Relaxed surfaces of Sr3Nb4O12 (Pnma)

Miller indices refer to the conventional cell with roughly a = 22.4 Å, b = 7.9 Å, c = 5.6 Å. A slab's termination, or an adsorbate's site, needn't be the most stable one. Unless it was free, the lattice is the bulk crystal's, which may come from another functional.

A (100) slab (16 Nb, 48 O and 12 Sr atoms), relaxed in RPBE with the first 52 atoms held:
76
Lattice="5.7379 0 0 0 8.0463 0 0 0 37.497" pbc="T T F"
O 4.51 0.207 11.014
O 4.51 3.816 11.014
O 1.712 4.151 11.247
O 1.712 7.919 11.247
Sr 2.998 2.012 12.449
Nb 0.13 4.025 12.488
Nb 0.13 8.044 12.488
O 0.336 2.012 12.61
Sr 3.004 6.035 12.558
O 5.666 6.035 12.555
O 4.328 0.14 13.851
O 4.328 3.883 13.851
O 1.459 4.164 14.063
O 1.459 7.906 14.063
O 3.205 6.035 15.304
Nb 2.999 0.002 15.425
Sr 0.135 2.012 15.356
O 2.797 2.012 15.359
Nb 2.999 4.021 15.425
Sr 0.129 6.035 15.465
O 4.581 0.128 16.666
O 4.581 3.895 16.666
O 1.641 4.23 16.9
O 1.641 7.839 16.9
O 0.411 2.012 18.143
Nb 0.141 0.021 18.193
Nb 0.141 4.002 18.193
O 5.589 6.035 18.155
Sr 3.095 6.035 19.304
O 4.411 0.169 19.655
O 4.411 3.855 19.655
O 1.327 4.192 19.862
O 1.327 7.878 19.862
Sr 2.643 2.012 20.214
Nb 5.597 4.044 21.324
Nb 5.597 8.026 21.324
O 0.149 2.012 21.362
O 5.327 6.035 21.375
O 4.097 0.207 22.617
O 4.097 3.816 22.617
O 1.157 4.151 22.851
O 1.157 7.919 22.851
Sr 5.609 2.012 24.053
Nb 2.739 4.025 24.092
Nb 2.739 8.044 24.092
O 2.533 2.012 24.213
O 2.94 6.035 24.159
Sr 5.603 6.035 24.161
O 4.279 0.14 25.454
O 4.279 3.883 25.454
O 1.41 4.164 25.667
O 1.41 7.906 25.667
O 4.213 0.157 8.14
O 4.213 3.866 8.14
Sr 5.47 6.035 8.324
O 1.353 4.16 8.374
O 1.353 7.909 8.374
Sr 0.002 2.012 8.957
Nb 2.871 4.032 9.383
Nb 2.871 8.037 9.383
O 2.674 2.012 9.745
O 3.227 6.035 9.688
Sr 2.737 2.012 26.87
Sr 2.757 6.035 26.945
O 5.45 6.035 26.947
Nb 5.607 0.005 27.023
O 0.021 2.012 26.975
Nb 5.607 4.018 27.023
O 4.044 0.072 28.363
O 4.044 3.951 28.363
O 1.253 4.101 28.547
O 1.253 7.969 28.547
Nb 2.714 0.003 29.706
Nb 2.714 4.02 29.706
O 2.715 2.012 30.089
O 2.824 6.035 30.063

A (100) slab (16 Nb, 48 O and 12 Sr atoms), relaxed in RPBE with the first 64 atoms held:
76
Lattice="5.7379 0 0 0 8.0463 0 0 0 37.497" pbc="T T F"
O 2.715 2.012 6.158
O 2.824 6.035 6.184
Nb 2.714 0.003 6.541
Nb 2.714 4.02 6.541
O 1.253 4.101 7.7
O 1.253 7.969 7.7
O 4.044 0.072 7.884
O 4.044 3.951 7.884
Nb 5.607 0.005 9.224
Nb 5.607 4.018 9.224
O 0.021 2.012 9.272
Sr 2.757 6.035 9.302
O 5.45 6.035 9.3
Sr 2.737 2.012 9.377
O 1.41 4.164 10.58
O 1.41 7.906 10.58
O 4.279 0.14 10.793
O 4.279 3.883 10.793
O 2.533 2.012 12.034
O 2.94 6.035 12.088
Sr 5.603 6.035 12.086
Sr 5.609 2.012 12.194
Nb 2.739 4.025 12.155
Nb 2.739 8.044 12.155
O 1.157 4.151 13.396
O 1.157 7.919 13.396
O 4.097 0.207 13.63
O 4.097 3.816 13.63
O 0.149 2.012 14.885
Nb 5.597 4.044 14.923
O 5.327 6.035 14.872
Nb 5.597 8.026 14.923
Sr 2.643 2.012 16.033
O 1.327 4.192 16.385
O 1.327 7.878 16.385
O 4.411 0.169 16.592
O 4.411 3.855 16.592
Sr 3.095 6.035 16.943
Nb 0.141 0.021 18.054
O 0.411 2.012 18.104
Nb 0.141 4.002 18.054
O 5.589 6.035 18.092
O 1.641 4.23 19.347
O 1.641 7.839 19.347
O 4.581 0.128 19.581
O 4.581 3.895 19.581
Nb 2.999 0.002 20.822
Nb 2.999 4.021 20.822
Sr 0.129 6.035 20.782
Sr 0.135 2.012 20.891
O 2.797 2.012 20.888
O 3.205 6.035 20.943
O 1.459 4.164 22.184
O 1.459 7.906 22.184
O 4.328 0.14 22.396
O 4.328 3.883 22.396
O 0.336 2.012 23.637
Sr 3.004 6.035 23.689
O 5.666 6.035 23.692
Sr 2.998 2.012 23.798
Nb 0.13 4.025 23.759
Nb 0.13 8.044 23.759
O 1.712 4.151 25
O 1.712 7.919 25
O 4.569 0.219 25.109
O 4.569 3.804 25.109
O 2.708 2.012 26.467
O 3.246 6.035 26.503
Nb 2.868 4.037 26.819
Nb 2.868 8.033 26.819
Sr 0.023 2.012 27.24
O 1.403 4.157 27.89
Sr 5.5 6.035 27.857
O 1.403 7.912 27.89
O 4.268 0.151 28.008
O 4.268 3.872 28.008

A (100) slab with H added as an adsorbate (1 H, 16 Nb, 48 O and 12 Sr atoms), relaxed in RPBE with the first 62 atoms held:
77
Lattice="5.7379 0 0 0 8.0463 0 0 0 37.497" pbc="T T F"
O 4.213 0.157 6.89
O 4.213 3.866 6.89
O 1.353 4.16 7.124
Sr 5.47 6.035 7.074
O 1.353 7.909 7.124
Sr 0.002 2.012 7.707
Nb 2.871 4.032 8.133
Nb 2.871 8.037 8.133
O 3.227 6.035 8.438
O 2.674 2.012 8.495
O 4.51 0.207 9.764
O 4.51 3.816 9.764
O 1.712 4.151 9.997
O 1.712 7.919 9.997
Sr 2.998 2.012 11.199
Nb 0.13 4.025 11.238
Nb 0.13 8.044 11.238
Sr 3.004 6.035 11.308
O 5.666 6.035 11.305
O 0.336 2.012 11.36
O 4.328 0.14 12.601
O 4.328 3.883 12.601
O 1.459 4.164 12.813
O 1.459 7.906 12.813
Sr 0.135 2.012 14.106
O 2.797 2.012 14.109
O 3.205 6.035 14.054
Nb 2.999 0.002 14.175
Nb 2.999 4.021 14.175
Sr 0.129 6.035 14.215
O 4.581 0.128 15.416
O 4.581 3.895 15.416
O 1.641 4.23 15.65
O 1.641 7.839 15.65
Nb 0.141 0.021 16.943
O 0.411 2.012 16.893
Nb 0.141 4.002 16.943
O 5.589 6.035 16.905
Sr 3.095 6.035 18.054
O 4.411 0.169 18.405
O 4.411 3.855 18.405
O 1.327 4.192 18.612
O 1.327 7.878 18.612
Sr 2.643 2.012 18.964
O 0.149 2.012 20.112
Nb 5.597 4.044 20.074
O 5.327 6.035 20.125
Nb 5.597 8.026 20.074
O 4.097 0.207 21.367
O 4.097 3.816 21.367
O 1.157 4.151 21.601
O 1.157 7.919 21.601
Sr 5.609 2.012 22.803
Nb 2.739 4.025 22.842
Nb 2.739 8.044 22.842
O 2.94 6.035 22.909
Sr 5.603 6.035 22.911
O 2.533 2.012 22.963
O 4.279 0.14 24.204
O 4.279 3.883 24.204
O 1.41 4.164 24.417
O 1.41 7.906 24.417
Sr 2.735 1.998 25.648
O 0.026 2.008 25.704
Nb 5.606 4.016 25.741
O 5.45 6.033 25.68
Sr 2.757 6.063 25.744
Nb 5.601 0.003 25.784
O 4.031 3.937 27.048
O 4.023 0.069 27.092
O 1.246 4.095 27.248
O 1.22 7.963 27.339
Nb 2.713 4.045 28.388
Nb 2.695 0.043 28.503
O 2.695 2.044 28.688
O 2.832 5.979 28.653
H 2.721 7.999 30.325
